Relaxed structures: P42/mnm SnO2(100) on Pnma SrIn2O4(001)

2 cells of SnO2(100) on 1 of SrIn2O4(001), with [001] along [010]; the film is strained by +3.4% and +2.2% in the plane and −3.6% along its normal. The learned potential PET-MAD placed the film on the substrate, for up to three pairs of terminations. DFT then relaxed up to 6 Å on each side of the interface, with the rest of the substrate held and the rest of the film rigid, and the same atoms of each slab alone.

The interface (16 In, 64 O, 16 Sn and 8 Sr atoms), relaxed in r2SCAN+rVV10:
104
Lattice="3.2748 0 0 0 9.8291 0 0 0 56" pbc="T T F"
O 0.82 9.706 7.411
O 2.455 2.833 8.016
Sr 0.819 7.48 8.153
In 2.457 0.716 8.393
In 0.818 3.998 8.52
O 2.455 5.585 8.61
O 2.455 8.479 9.622
O 0.819 1.156 10.004
O 0.818 4.183 10.619
In 2.455 5.619 10.992
In 0.819 9.052 10.989
Sr 2.456 2.369 11.462
O 0.818 6.917 11.636
O 2.456 9.587 12.276
O 2.456 4.694 12.985
O 0.819 2.033 13.563
Sr 2.456 7.315 13.731
In 2.456 0.687 14.207
In 0.819 4.116 14.264
O 0.819 9.035 14.627
O 0.819 6.108 15.247
O 2.456 3.721 15.729
O 2.456 0.794 16.349
In 2.456 5.713 16.712
In 0.819 9.142 16.769
Sr 0.819 2.514 17.245
O 2.456 7.796 17.413
O 0.819 5.135 17.991
O 0.819 0.22 18.743
O 2.456 2.882 19.321
Sr 0.819 7.429 19.489
In 2.456 0.798 20.022
In 0.819 4.227 19.965
O 2.456 5.708 20.385
O 2.456 8.635 21.005
O 0.819 1.194 21.487
O 0.819 4.121 22.107
In 2.456 5.602 22.527
In 0.819 9.031 22.47
Sr 2.456 2.4 23.003
O 0.819 6.947 23.171
O 2.456 9.609 23.749
O 2.476 4.664 24.481
O 0.811 2.029 25.114
Sr 2.451 7.302 25.257
In 2.43 0.676 25.729
In 0.849 4.111 25.761
O 0.787 9.06 26.066
O 0.86 6.041 26.725
O 2.51 3.703 27.261
O 2.395 0.733 27.935
In 2.597 5.707 28.229
In 0.729 8.978 28.193
O 2.368 7.748 28.53
Sr 0.84 2.5 28.695
O 1.033 5.139 29.527
O 0.283 9.488 30.331
O 2.843 3.193 30.715
Sn 1.275 4.357 31.376
Sn 1.793 9.564 31.599
O 3.004 5.466 32.238
O 0.008 0.557 32.629
O 1.549 7.885 32.683
O 1.414 3.053 32.994
Sn 3.127 6.94 33.687
Sn 3.08 2.155 33.869
O 1.472 6.077 34.629
O 1.473 1.234 34.796
O 3.116 8.527 35.078
O 3.098 3.686 35.185
Sn 1.468 4.557 36.063
Sn 1.468 9.472 36.063
O 3.104 0.539 37
O 3.104 5.454 37
O 1.468 2.995 37.414
O 1.468 7.91 37.414
Sn 3.105 2.1 38.353
Sn 3.105 7.015 38.353
O 1.468 1.202 39.289
O 1.468 6.117 39.289
O 3.105 3.662 39.706
O 3.105 8.576 39.706
Sn 1.468 4.557 40.644
Sn 1.468 9.472 40.644
O 3.104 0.539 41.581
O 3.104 5.454 41.581
O 1.468 2.995 41.995
O 1.468 7.91 41.995
Sn 3.105 2.1 42.934
Sn 3.105 7.015 42.934
O 1.468 1.191 43.857
O 1.468 6.105 43.857
O 3.104 3.641 44.302
O 3.104 8.556 44.302
Sn 1.466 4.56 45.22
Sn 1.466 9.475 45.22
O 3.103 0.58 46.128
O 3.103 5.495 46.128
O 1.466 3.132 46.668
O 1.466 8.047 46.668
Sn 3.102 2.037 47.543
Sn 3.102 6.952 47.543
O 1.465 1.473 48.57
O 1.465 6.388 48.57

The strained slab of P42/mnm SnO2(100) alone (32 O and 16 Sn atoms), relaxed in r2SCAN+rVV10:
48
Lattice="3.2748 0 0 0 9.8291 0 0 0 32" pbc="T T F"
O 3.092 3.89 6.94
O 3.092 8.805 6.94
Sn 1.455 4.465 7.963
Sn 1.455 9.379 7.963
O 3.093 0.656 8.832
O 3.092 5.57 8.833
O 1.455 3.018 9.377
O 1.455 7.933 9.378
Sn 3.092 2.078 10.284
Sn 3.093 6.992 10.284
O 1.455 1.158 11.2
O 1.456 6.073 11.2
O 3.093 3.624 11.64
O 3.093 8.539 11.64
Sn 1.456 4.534 12.564
Sn 1.456 9.448 12.564
O 3.092 0.516 13.501
O 3.092 5.431 13.501
O 1.456 2.972 13.916
O 1.456 7.886 13.916
Sn 3.093 2.077 14.854
Sn 3.093 6.991 14.854
O 1.456 1.179 15.79
O 1.456 6.093 15.79
O 3.093 3.638 16.207
O 3.093 8.553 16.207
Sn 1.456 4.534 17.145
Sn 1.456 9.448 17.145
O 3.092 0.516 18.082
O 3.092 5.431 18.082
O 1.456 2.972 18.497
O 1.456 7.886 18.497
Sn 3.093 2.077 19.435
Sn 3.093 6.991 19.435
O 1.456 1.167 20.358
O 1.456 6.082 20.358
O 3.092 3.618 20.804
O 3.092 8.532 20.804
Sn 1.454 4.537 21.721
Sn 1.454 9.451 21.721
O 3.091 0.557 22.629
O 3.091 5.471 22.629
O 1.454 3.109 23.169
O 1.454 8.023 23.169
Sn 3.09 2.014 24.044
Sn 3.09 6.928 24.044
O 1.453 1.45 25.072
O 1.453 6.364 25.072
